Relaxed surfaces of MgBeSe2 (Pna21)

Miller indices refer to the conventional cell with roughly a = 6.7 Å, b = 8.0 Å, c = 6.3 Å. A slab's termination, or an adsorbate's site, needn't be the most stable one. Unless it was free, the lattice is the bulk crystal's, which may come from another functional.

A (010) slab (8 Be, 8 Mg and 16 Se atoms), relaxed in r2SCAN+rVV10:
32
Lattice="6.3808 0 0 0 6.7073 0 0 0 28.5361" pbc="T T F"
Se 5.796 6.073 7.056
Se 2.188 3.624 7.394
Mg 3.407 5.773 7.728
Be 0.175 4.234 7.814
Se 5.383 2.969 9.148
Mg 6.347 0.599 9.208
Be 3.097 2.872 9.266
Se 2.523 0.686 9.499
Se 2.494 4.049 11.117
Mg 6.308 3.947 11.348
Be 3.161 6.214 11.308
Se 5.411 6.334 11.43
Se 2.209 0.38 13.123
Mg 3.132 2.749 13.241
Be 6.347 0.485 13.27
Se 5.691 2.642 13.468
Se 5.691 5.996 15.068
Be 6.347 3.839 15.266
Mg 3.132 6.103 15.295
Se 2.209 3.733 15.413
Se 5.411 2.98 17.106
Mg 6.308 0.593 17.188
Be 3.161 2.861 17.229
Se 2.494 0.695 17.419
Se 2.523 4.04 19.037
Mg 6.347 3.953 19.328
Be 3.097 6.226 19.27
Se 5.383 6.323 19.388
Be 0.175 0.881 20.722
Mg 3.407 2.419 20.808
Se 2.188 0.27 21.143
Se 5.796 2.719 21.48

A (110) slab (8 Be, 8 Mg and 16 Se atoms), relaxed in r2SCAN+rVV10 with the first 14 atoms held:
32
Lattice="6.3808 0 0 0 10.3807 0 0 0 23.9978" pbc="T T F"
Se 5.729 5.159 10.205
Mg 3.167 5.379 10.15
Mg 6.357 0.963 11.065
Se 2.539 0.873 11.273
Be 3.189 9.108 11.523
Se 5.43 9.049 11.719
Se 2.24 4.355 12.305
Be 6.379 4.558 12.279
Be 3.189 2.396 12.811
Se 5.43 2.599 12.785
Se 2.24 8.286 13.372
Be 6.379 8.227 13.567
Se 5.729 6.082 13.817
Mg 3.167 5.992 14.026
Se 2.272 0.072 7.12
Se 5.442 8.616 7.566
Be 0.232 0.015 7.737
Be 3.389 8.941 8.1
Se 2.278 4.069 8.17
Se 5.715 1.785 8.695
Mg 3.086 1.772 8.835
Be 0.365 3.708 8.92
Mg 6.322 7.647 9.739
Se 2.531 7.852 9.79
Se 2.521 1.821 14.906
Mg 3.472 9.843 14.905
Mg 6.297 1.486 15.021
Se 5.843 9.383 15.41
Mg 0.225 4.921 15.923
Be 3.519 3.381 16.135
Se 2.646 5.314 16.417
Se 5.444 2.959 16.912

A (100) slab (8 Be, 8 Mg and 16 Se atoms), relaxed in r2SCAN+rVV10:
32
Lattice="6.3808 0 0 0 7.9228 0 0 0 25.7803" pbc="T T F"
Se 5.855 6.789 7.053
Se 5.436 3.155 7.319
Mg 3.476 6.902 7.652
Be 3.437 3.028 7.923
Se 2.217 4.787 8.231
Be 6.269 4.983 8.274
Mg 6.282 0.998 8.363
Se 2.501 1.167 8.567
Se 5.672 5.114 10.496
Mg 3.108 4.912 10.66
Se 5.389 0.814 10.797
Be 3.153 0.978 10.751
Se 2.183 7.087 11.611
Be 6.312 6.911 11.686
Mg 6.29 2.987 11.789
Se 2.475 2.777 11.926
Se 5.665 6.738 13.854
Mg 3.1 6.948 13.992
Be 3.121 2.95 14.094
Se 5.373 3.125 14.169
Se 2.199 4.775 14.983
Be 6.343 4.94 15.029
Mg 6.299 0.951 15.12
Se 2.481 1.152 15.284
Se 5.691 5.128 17.213
Mg 3.091 4.96 17.417
Se 5.407 0.826 17.55
Be 3.078 1.022 17.506
Be 0.247 6.99 17.857
Mg 0.286 2.94 18.128
Se 2.246 7.116 18.461
Se 2.665 2.827 18.727

A (210) slab (16 Be, 16 Mg and 32 Se atoms), relaxed in r2SCAN+rVV10 with the first 23 atoms held:
64
Lattice="6.3808 0 0 0 17.2067 0 0 0 26.4179" pbc="T T F"
Se 2.24 2.004 11.114
Mg 3.167 16.826 11.056
Be 6.379 1.89 11.283
Be 3.189 6.459 11.915
Se 5.43 6.66 11.95
Se 2.24 8.48 12.014
Be 6.379 8.681 12.05
Be 3.189 13.25 12.682
Se 5.43 13.136 12.851
Mg 6.357 15.52 12.909
Se 2.539 15.372 13.081
Se 5.729 2.575 13.337
Mg 3.167 2.802 13.35
Mg 6.357 5.042 13.703
Se 2.539 5.268 13.716
Se 5.729 9.678 13.972
Mg 3.167 9.53 14.144
Se 2.24 11.915 14.202
Be 6.379 11.8 14.371
Be 3.189 16.369 15.003
Se 5.43 16.571 15.039
Se 2.24 1.184 15.103
Be 6.379 1.385 15.138
Se 5.869 17.103 7.03
Se 2.653 2.785 7.437
Mg 3.507 0.422 7.567
Se 5.811 6.996 7.723
Mg 0.316 2.064 7.905
Se 2.227 9.352 7.939
Mg 3.382 7.172 8.298
Be 0.286 8.763 8.587
Se 5.462 13.892 8.689
Se 2.269 15.792 8.86
Be 6.32 15.931 8.867
Be 3.454 14.035 9.283
Be 3.18 3.316 9.524
Se 5.439 3.233 9.76
Mg 6.358 5.629 9.786
Se 2.543 5.449 9.994
Se 5.724 9.889 10.244
Mg 3.126 10.093 10.18
Mg 6.319 12.411 10.538
Se 2.534 12.583 10.627
Se 5.733 16.96 10.864
Be 3.158 5.893 15.823
Se 5.427 5.837 15.956
Mg 6.335 8.238 16.076
Se 2.536 8.076 16.157
Se 5.708 12.492 16.408
Mg 3.116 12.671 16.511
Se 2.53 15.18 16.813
Be 0.247 4.351 16.946
Mg 6.315 14.955 16.864
Se 5.714 2.383 17.072
Mg 3.102 2.333 17.266
Se 2.255 4.709 17.445
Be 3.377 9.458 17.63
Be 0.168 10.973 17.734
Se 5.425 9.24 18.226
Se 2.226 11.126 18.318
Be 3.499 16.315 18.449
Mg 0.253 0.638 18.736
Se 5.431 15.702 19.105
Se 2.662 0.877 19.306

A (320) slab (24 Be, 24 Mg and 48 Se atoms), relaxed in r2SCAN+rVV10 with the first 48 atoms held:
96
Lattice="6.3808 0 0 0 27.2926 0 0 0 26.4689" pbc="T T F"
Se 5.729 17.614 11.078
Se 2.24 19.863 11.054
Mg 3.167 10.712 11.239
Be 6.379 19.768 11.235
Se 2.24 26.399 11.216
Be 6.379 26.603 11.229
Be 3.189 3.921 11.339
Mg 6.357 6.203 11.309
Se 5.729 10.485 11.251
Mg 6.357 12.977 11.336
Se 2.539 13.204 11.324
Mg 3.167 17.487 11.266
Be 3.189 24.379 11.346
Se 5.43 24.583 11.359
Se 5.43 3.827 11.521
Se 2.539 6.075 11.496
Se 5.729 0.518 13.026
Se 2.24 2.767 13.001
Mg 3.167 0.391 13.213
Be 6.379 2.672 13.182
Se 2.24 9.303 13.163
Be 6.379 9.507 13.176
Se 5.729 20.682 13.198
Mg 3.167 20.909 13.186
Be 3.189 7.283 13.293
Se 5.43 7.487 13.306
Be 3.189 14.118 13.287
Mg 6.357 16.399 13.256
Mg 6.357 23.174 13.283
Se 2.539 23.4 13.271
Se 2.539 16.271 13.443
Se 5.43 14.023 13.468
Se 2.24 12.963 14.948
Se 5.729 10.715 14.973
Se 5.729 3.586 15.145
Mg 3.167 3.812 15.133
Be 6.379 12.868 15.129
Se 2.24 19.499 15.11
Be 6.379 19.703 15.123
Mg 6.357 6.078 15.23
Se 2.539 6.304 15.218
Mg 3.167 10.587 15.16
Be 3.189 17.48 15.24
Be 3.189 24.314 15.234
Mg 6.357 26.596 15.203
Se 5.43 17.684 15.253
Se 5.43 24.22 15.415
Se 2.539 26.468 15.39
Se 2.247 26.793 7.081
Se 5.859 24.403 7.159
Se 2.27 6.072 7.263
Se 5.441 4.185 7.368
Mg 3.45 24.705 7.692
Be 0.315 26.258 7.803
Be 3.385 4.403 7.943
Be 0.233 5.901 7.864
Se 2.281 9.796 9.048
Se 5.715 7.458 9.139
Mg 3.131 0.503 9.219
Se 2.281 16.254 9.216
Se 5.727 0.29 9.295
Mg 6.322 2.814 9.314
Mg 3.082 7.413 9.272
Se 5.469 14.315 9.341
Mg 6.298 23.18 9.349
Se 2.532 3.007 9.391
Se 5.462 20.8 9.482
Se 2.531 23.161 9.543
Be 0.369 9.303 9.716
Be 0.229 16.062 9.804
Be 3.408 14.576 9.862
Be 3.451 21.223 9.901
Be 0.28 2.289 16.629
Be 3.507 7.609 16.729
Mg 3.474 14.199 16.75
Mg 0.218 9.197 16.846
Se 5.744 20.926 16.918
Se 2.255 23.155 16.903
Se 2.3 2.505 17.139
Mg 3.18 20.774 17.141
Be 6.377 23.104 17.145
Be 3.139 0.456 17.243
Se 5.845 13.651 17.159
Mg 6.295 16.167 17.236
Se 2.52 16.513 17.185
Se 5.471 0.595 17.253
Se 5.449 7.061 17.395
Se 2.649 9.464 17.379
Mg 3.514 24.547 18.598
Be 3.517 17.808 18.691
Mg 0.224 19.367 18.756
Mg 0.325 26.211 18.75
Se 5.848 23.88 19.152
Se 2.686 26.806 19.208
Se 2.64 19.645 19.344
Se 5.445 17.254 19.372

A (120) slab (12 Be, 12 Mg and 24 Se atoms), relaxed in r2SCAN+rVV10:
48
Lattice="6.3808 0 0 0 15.5795 0 0 0 22.7405" pbc="T T F"
Se 2.215 15.474 7.005
Se 2.602 4.094 7.171
Se 2.219 11.387 7.315
Se 2.629 7.781 7.451
Mg 0.2 7.825 7.81
Mg 0.273 3.854 7.909
Be 0.237 11.632 7.946
Be 0.336 15.434 7.902
Mg 3.081 1.868 8.322
Mg 3.044 13.521 8.392
Se 5.676 13.561 8.356
Be 3.074 5.845 8.458
Be 3.046 9.708 8.493
Se 5.374 9.933 8.465
Se 5.666 1.633 8.643
Se 5.363 5.831 8.766
Se 2.161 5.69 10.547
Se 2.453 9.855 10.707
Se 2.2 1.618 10.778
Be 6.333 1.799 10.832
Be 6.305 5.691 10.816
Mg 6.268 9.672 10.892
Mg 6.297 13.601 10.891
Se 2.492 13.579 10.965
Mg 3.107 3.724 11.849
Se 5.682 3.747 11.776
Mg 3.078 7.653 11.848
Be 3.115 11.635 11.925
Be 3.143 15.527 11.909
Se 5.391 0.128 11.963
Se 5.644 7.471 12.034
Se 5.351 11.635 12.194
Se 2.173 11.495 13.975
Se 2.475 0.113 14.098
Be 6.236 7.617 14.247
Mg 6.235 3.805 14.349
Se 2.184 7.393 14.276
Be 6.265 11.481 14.283
Se 2.486 3.765 14.385
Mg 6.271 15.458 14.418
Be 3.527 1.892 14.838
Be 3.427 5.694 14.794
Mg 3.463 13.472 14.831
Mg 3.391 9.501 14.931
Se 5.82 9.545 15.29
Se 5.41 5.938 15.426
Se 5.792 13.232 15.57
Se 5.405 1.852 15.735

A (110) slab (16 Be, 16 Mg and 32 Se atoms), relaxed in r2SCAN+rVV10:
64
Lattice="6.3808 0 0 0 20.7613 0 0 0 25.0904" pbc="T T F"
Se 2.208 0.02 7.103
Se 5.377 18.966 7.553
Be 0.177 20.739 7.755
Se 2.208 4.021 8.095
Se 2.166 14.315 8.136
Be 3.326 19.287 8.109
Se 5.759 12 8.665
Mg 3.044 1.743 8.782
Se 5.675 1.731 8.753
Be 0.328 3.652 8.919
Be 0.235 13.941 8.955
Mg 3.328 12.349 9.14
Se 2.592 7.911 9.631
Mg 6.276 17.965 9.702
Se 2.476 18.21 9.81
Mg 3.072 5.419 10.015
Mg 3.078 15.71 10.029
Se 5.665 5.109 10.187
Mg 0.237 7.465 10.218
Se 5.664 15.499 10.212
Mg 6.299 11.347 11.054
Se 2.507 0.887 11.219
Mg 6.31 0.919 11.151
Se 2.492 11.232 11.288
Be 3.117 9.024 11.455
Be 3.137 19.503 11.557
Se 5.375 9.046 11.711
Se 5.384 19.365 11.675
Se 2.206 4.382 12.251
Be 6.339 4.545 12.3
Se 2.195 14.744 12.264
Be 6.318 14.932 12.326
Be 3.127 2.403 12.764
Se 5.385 2.591 12.826
Be 3.149 12.79 12.791
Se 5.396 12.953 12.839
Se 2.185 8.289 13.379
Se 2.194 18.731 13.416
Be 6.328 18.594 13.533
Be 6.307 8.311 13.636
Se 5.682 6.103 13.802
Mg 3.12 16.416 13.939
Se 5.697 16.448 13.872
Mg 3.109 5.988 14.036
Se 2.474 1.836 14.878
Mg 3.427 9.87 14.873
Se 2.474 12.226 14.904
Mg 6.268 1.625 15.061
Mg 6.262 11.916 15.076
Se 5.666 19.886 15.28
Mg 3.085 20.131 15.389
Se 5.783 9.424 15.459
Mg 0.137 4.986 15.95
Be 3.425 3.394 16.135
Be 3.519 13.683 16.172
Se 2.485 15.604 16.338
Mg 6.235 15.592 16.308
Se 2.569 5.335 16.425
Se 5.356 3.02 16.955
Se 5.398 13.314 16.996
Be 0.136 18.809 16.981
Be 3.367 17.357 17.336
Se 2.186 19.13 17.537
Se 5.398 17.315 17.987

A (210) slab (32 Be, 32 Mg and 64 Se atoms), relaxed in r2SCAN+rVV10:
128
Lattice="6.3808 0 0 0 34.4134 0 0 0 27.0531" pbc="T T F"
Se 5.82 34.334 7.061
Se 2.599 2.801 7.483
Mg 3.46 0.441 7.61
Se 5.752 6.948 7.743
Se 5.823 24.203 7.704
Se 2.165 9.309 7.929
Se 2.213 26.586 7.917
Mg 0.264 2.081 7.952
Mg 3.323 7.137 8.323
Mg 3.418 24.442 8.294
Be 0.231 8.717 8.598
Be 0.281 25.967 8.572
Se 5.366 13.912 8.712
Se 5.41 31.117 8.673
Se 2.188 15.778 8.803
Se 2.221 33.021 8.906
Be 6.271 33.153 8.887
Be 3.312 14.051 9.324
Be 3.413 31.264 9.307
Be 0.143 15.57 9.417
Be 3.123 3.314 9.572
Se 5.406 20.336 9.557
Mg 6.268 22.712 9.72
Se 5.379 3.218 9.822
Mg 6.3 5.611 9.821
Se 2.495 22.69 9.948
Se 2.484 5.44 10.049
Be 3.403 20.716 10.078
Mg 3.108 27.351 10.147
Mg 3.075 10.079 10.155
Se 5.698 27.106 10.208
Se 5.665 9.844 10.254
Mg 6.274 12.35 10.492
Mg 6.3 29.623 10.488
Se 2.476 12.536 10.662
Se 2.501 29.812 10.658
Mg 3.118 16.827 10.919
Se 5.701 16.953 10.899
Se 5.673 34.156 10.901
Se 2.202 19.224 11.064
Mg 3.104 34.044 11.12
Se 2.18 2.005 11.163
Be 6.312 19.146 11.176
Be 6.311 1.869 11.349
Be 3.155 23.71 11.888
Se 5.402 23.867 11.88
Be 3.13 6.454 11.968
Se 5.375 6.66 11.975
Se 2.192 8.491 12.002
Se 2.213 25.735 11.967
Be 6.34 25.896 12.017
Be 6.326 8.685 12.104
Be 3.15 13.24 12.718
Be 3.168 30.451 12.736
Se 5.398 13.107 12.793
Se 5.41 30.327 12.8
Mg 6.318 15.496 12.944
Mg 6.31 32.714 12.931
Se 2.511 15.388 13.023
Se 2.496 32.572 13.12
Se 5.674 19.783 13.271
Mg 3.11 19.995 13.344
Se 5.674 2.563 13.396
Mg 3.105 2.803 13.406
Mg 6.295 22.247 13.647
Mg 6.3 5.055 13.709
Se 2.483 22.487 13.657
Se 2.483 5.268 13.782
Se 5.687 26.891 13.933
Se 5.702 9.663 14.03
Mg 3.127 9.554 14.11
Mg 3.119 26.75 14.122
Be 6.34 11.81 14.335
Se 2.208 11.943 14.26
Be 6.358 29.012 14.317
Se 2.219 29.137 14.253
Be 3.136 16.365 14.95
Be 3.15 33.568 15.036
Se 5.382 16.56 15.051
Se 2.184 18.39 15.078
Be 6.32 18.596 15.085
Se 5.404 33.729 15.086
Se 2.212 1.183 15.173
Be 6.346 1.34 15.165
Be 3.121 23.182 15.704
Be 3.122 5.905 15.877
Se 5.37 23.046 15.89
Mg 6.295 25.42 15.934
Se 5.392 5.826 15.989
Mg 6.308 8.224 16.134
Se 2.51 8.097 16.154
Se 2.483 25.308 16.153
Se 5.667 12.514 16.391
Se 5.692 29.652 16.395
Mg 3.083 12.7 16.561
Mg 3.11 29.841 16.565
Se 2.474 15.206 16.799
Se 2.508 32.357 16.845
Mg 6.265 14.972 16.898
Mg 6.298 32.112 16.906
Be 0.213 4.334 16.975
Se 5.675 19.611 17.004
Se 5.685 2.36 17.105
Mg 3.11 19.439 17.232
Se 2.188 21.832 17.231
Mg 3.078 2.339 17.333
Se 2.215 4.714 17.496
Be 6.313 21.736 17.481
Be 3.334 9.48 17.636
Be 0.122 10.999 17.729
Be 0.223 28.199 17.746
Se 5.412 26.443 18.147
Se 5.378 9.272 18.25
Be 3.081 26.311 18.166
Se 2.175 11.139 18.341
Se 2.22 28.346 18.38
Be 3.421 16.333 18.455
Be 3.471 33.497 18.481
Mg 0.133 17.914 18.73
Mg 0.228 0.608 18.759
Se 5.355 15.741 19.124
Mg 3.454 22.97 19.101
Se 5.404 32.878 19.137
Se 2.633 0.847 19.349
Se 2.561 18.102 19.31
Mg 0.269 24.609 19.443
Se 5.79 22.249 19.57
Se 2.63 25.13 19.993
